Relaxed structures: Fm-3m CaTe(100) on Cmc21 Si2N2O(110)

5 cells of CaTe(100) on 4 of Si2N2O(110), with [031] along [001]; the film is strained by +3.8% and −3.6% in the plane and +0.2% along its normal. The learned potential PET-MAD placed the film on the substrate, for up to three pairs of terminations. DFT then relaxed up to 6 Å on each side of the interface, with the rest of the substrate held and the rest of the film rigid, and the same atoms of each slab alone.

The interface (30 Ca, 64 N, 32 O, 64 Si and 30 Te atoms), relaxed in r2SCAN+rVV10:
220
Lattice="9.6977 0 0 0 10.4348 0 0 0 50.4" pbc="T T F"
N 0.728 2.259 7.501
N 5.576 2.259 7.501
N 0.728 7.476 7.501
N 5.576 7.476 7.501
Si 2.231 2.621 7.918
Si 7.08 2.621 7.918
Si 2.231 7.838 7.918
Si 7.08 7.838 7.918
O 2.815 4.103 8.028
O 7.663 4.103 8.028
O 2.815 9.321 8.028
O 7.663 9.321 8.028
N 3.181 1.462 8.66
N 8.029 1.462 8.66
N 3.181 6.679 8.66
N 8.029 6.679 8.66
Si 0.028 1.683 8.901
Si 4.876 1.683 8.901
Si 0.028 6.901 8.901
Si 4.876 6.901 8.901
Si 2.426 0.007 9.18
Si 7.275 0.007 9.18
Si 2.426 5.224 9.18
Si 7.275 5.224 9.18
N 0.745 0.19 9.469
N 5.594 0.19 9.469
N 0.745 5.407 9.469
N 5.594 5.407 9.469
O 0.22 2.77 10.135
O 5.069 2.77 10.135
O 0.22 7.987 10.135
O 5.069 7.987 10.135
Si 4.846 4.314 10.586
Si 9.695 4.314 10.586
N 3.168 4.71 10.645
N 8.017 4.71 10.645
Si 4.846 9.531 10.586
Si 9.695 9.531 10.586
N 3.168 9.927 10.645
N 8.017 9.927 10.645
N 0.747 4.506 12.125
N 5.596 4.506 12.125
N 0.747 9.723 12.125
N 5.596 9.723 12.125
Si 2.42 4.879 12.188
Si 7.269 4.879 12.188
Si 2.42 10.097 12.188
Si 7.269 10.097 12.188
O 2.679 1.174 12.719
O 7.528 1.174 12.719
O 2.679 6.391 12.719
O 7.528 6.391 12.719
N 3.174 3.775 13.279
N 8.023 3.775 13.279
N 3.174 8.992 13.279
N 8.023 8.992 13.279
Si 4.848 4.005 13.595
Si 9.697 4.005 13.595
Si 4.848 9.223 13.595
Si 9.697 9.223 13.595
Si 2.423 2.328 13.833
Si 7.272 2.328 13.833
Si 2.423 7.545 13.833
Si 7.272 7.545 13.833
N 0.749 2.558 14.149
N 5.598 2.558 14.149
N 0.749 7.776 14.149
N 5.598 7.776 14.149
O 0.255 5.16 14.71
O 5.104 5.16 14.71
O 0.255 10.377 14.71
O 5.104 10.377 14.71
Si 4.848 1.455 15.245
Si 9.697 1.455 15.245
Si 4.848 6.672 15.245
Si 9.697 6.672 15.245
N 3.174 1.84 15.31
N 8.023 1.84 15.31
N 3.174 7.058 15.31
N 8.023 7.058 15.31
N 0.749 1.605 16.787
N 5.598 1.605 16.787
N 0.749 6.823 16.787
N 5.598 6.823 16.787
Si 2.423 1.991 16.852
Si 7.272 1.991 16.852
Si 2.423 7.208 16.852
Si 7.272 7.208 16.852
O 2.679 3.503 17.387
O 7.528 3.503 17.387
O 2.679 8.721 17.387
O 7.528 8.721 17.387
N 3.174 0.887 17.948
N 8.023 0.887 17.948
N 3.174 6.105 17.948
N 8.023 6.105 17.948
Si 4.848 1.118 18.264
Si 9.697 1.118 18.264
Si 4.848 6.335 18.264
Si 9.697 6.335 18.264
Si 2.423 4.658 18.502
Si 7.272 4.658 18.502
Si 2.423 9.875 18.502
Si 7.272 9.875 18.502
N 0.749 4.888 18.818
N 5.598 4.888 18.818
N 0.749 10.106 18.818
N 5.598 10.106 18.818
O 0.255 2.272 19.378
O 5.104 2.272 19.378
O 0.255 7.489 19.378
O 5.104 7.489 19.378
Si -0.001 3.782 19.938
Si 4.833 3.779 19.923
Si 0.005 9.004 19.904
Si 4.84 9 19.883
N 8.01 4.113 19.973
N 3.155 4.171 20.005
N 3.177 9.397 19.966
N 8.038 9.386 19.952
N 5.618 9.143 21.388
N 0.761 9.211 21.432
Si 7.25 9.666 21.44
N 5.578 3.906 21.488
N 0.715 4 21.524
Si 7.258 4.334 21.508
Si 2.434 9.604 21.502
Si 2.417 4.358 21.572
O 7.244 0.842 21.699
O 7.513 5.915 21.805
O 2.561 0.721 21.955
O 2.743 5.855 22.103
N 3.208 8.507 22.591
N 8.034 8.615 22.602
N 3.13 3.241 22.698
N 7.974 3.3 22.719
Si 4.884 8.634 22.832
Si 0.061 8.723 22.906
Si 4.802 3.449 22.97
Si 9.666 3.54 23.037
Si 7.346 7.022 22.98
Si 7.183 1.744 23.069
Si 2.38 1.744 23.233
Si 2.553 7.03 23.247
N 5.675 7.212 23.365
N 0.854 7.277 23.408
N 0.695 2.068 23.58
N 5.543 2.039 23.656
O 5.315 9.766 23.943
O 5.217 4.577 24.119
O 0.343 9.824 24.12
N 7.846 0.874 24.297
O 0.259 4.685 24.255
N 8.07 6.682 24.414
Si 4.711 0.743 24.535
Si 9.476 0.907 24.467
Si 4.945 6.169 24.532
Si 9.652 6.322 24.491
N 3.086 1.042 24.585
N 3.353 6.638 24.684
Ca 7.445 9.015 25.22
Ca 5.965 3.212 26.082
Ca 2.436 0.839 26.834
Te 6.257 6.253 26.783
Te 0.358 7.463 26.829
Te 5.414 0.2 26.953
Te 9.177 1.428 26.981
Ca 0.183 4.381 27.003
Ca 3.303 6.815 27.012
Te 3.083 3.768 27.107
Te 1.951 0.485 30.081
Te 5.872 2.727 30.122
Te 9.607 4.662 30.098
Ca 6.67 5.83 30.135
Te 3.768 6.936 30.149
Te 7.688 8.894 30.126
Ca 8.707 1.498 30.199
Ca 2.926 3.684 30.175
Ca 0.828 7.819 30.184
Ca 4.876 10.061 30.212
Ca 1.901 0.569 33.311
Te 8.689 1.612 33.311
Ca 5.78 2.656 33.311
Te 2.871 3.7 33.311
Ca 9.659 4.743 33.311
Te 6.75 5.786 33.311
Ca 3.84 6.83 33.311
Te 0.931 7.873 33.311
Ca 7.72 8.917 33.311
Te 4.81 9.96 33.311
Te 1.901 0.569 36.498
Ca 8.689 1.612 36.498
Te 5.78 2.656 36.498
Ca 2.871 3.7 36.498
Te 9.659 4.743 36.498
Ca 6.75 5.786 36.498
Te 3.84 6.83 36.498
Ca 0.931 7.873 36.498
Te 7.72 8.917 36.498
Ca 4.81 9.96 36.498
Te 8.693 1.61 39.649
Te 2.874 3.697 39.649
Te 6.753 5.784 39.649
Te 0.934 7.871 39.649
Te 4.814 9.958 39.649
Ca 1.907 0.573 39.703
Ca 5.786 2.66 39.703
Ca 9.665 4.747 39.703
Ca 3.847 6.834 39.703
Ca 7.726 8.921 39.703
Ca 8.697 1.613 42.74
Ca 2.878 3.7 42.74
Ca 6.758 5.787 42.74
Ca 0.939 7.874 42.74
Ca 4.818 9.961 42.74
Te 1.909 0.568 42.912
Te 5.788 2.655 42.912
Te 9.667 4.742 42.912
Te 3.848 6.829 42.912
Te 7.727 8.916 42.912

The strained slab of Fm-3m CaTe(100) alone (30 Ca and 30 Te atoms), relaxed in r2SCAN+rVV10:
60
Lattice="9.6977 0 0 0 10.4348 0 0 0 30.24" pbc="T T F"
Te 8.693 1.614 7.114
Te 2.876 3.701 7.114
Te 6.755 5.787 7.114
Te 0.936 7.875 7.114
Te 4.816 9.961 7.114
Ca 1.906 0.572 7.288
Ca 5.786 2.658 7.285
Ca 9.665 4.747 7.288
Ca 3.846 6.832 7.288
Ca 7.726 8.918 7.285
Ca 8.692 1.614 10.32
Ca 2.874 3.702 10.319
Ca 6.753 5.789 10.32
Ca 0.934 7.875 10.32
Ca 4.813 9.963 10.319
Te 1.903 0.57 10.377
Te 5.783 2.658 10.377
Te 9.661 4.744 10.376
Te 3.843 6.832 10.376
Te 7.722 8.918 10.375
Ca 1.901 0.572 13.526
Te 8.689 1.616 13.526
Ca 5.78 2.659 13.526
Te 2.871 3.703 13.526
Ca 9.659 4.746 13.526
Te 6.75 5.79 13.526
Ca 3.841 6.833 13.526
Te 0.931 7.877 13.526
Ca 7.72 8.92 13.526
Te 4.81 9.964 13.526
Te 1.901 0.572 16.713
Ca 8.689 1.616 16.713
Te 5.78 2.659 16.713
Ca 2.871 3.703 16.713
Te 9.659 4.746 16.713
Ca 6.75 5.79 16.713
Te 3.841 6.833 16.713
Ca 0.931 7.877 16.713
Te 7.72 8.92 16.713
Ca 4.81 9.964 16.713
Ca 1.907 0.576 19.918
Te 8.693 1.613 19.863
Ca 5.786 2.663 19.918
Te 2.874 3.7 19.863
Ca 9.665 4.75 19.918
Te 6.753 5.787 19.863
Ca 3.847 6.837 19.918
Te 0.935 7.874 19.863
Ca 7.726 8.924 19.918
Te 4.814 9.961 19.863
Ca 8.697 1.616 22.955
Ca 2.879 3.703 22.955
Ca 6.758 5.79 22.955
Ca 0.939 7.877 22.955
Ca 4.818 9.964 22.955
Te 1.909 0.571 23.127
Te 5.788 2.658 23.127
Te 9.667 4.745 23.127
Te 3.848 6.832 23.127
Te 7.727 8.919 23.127
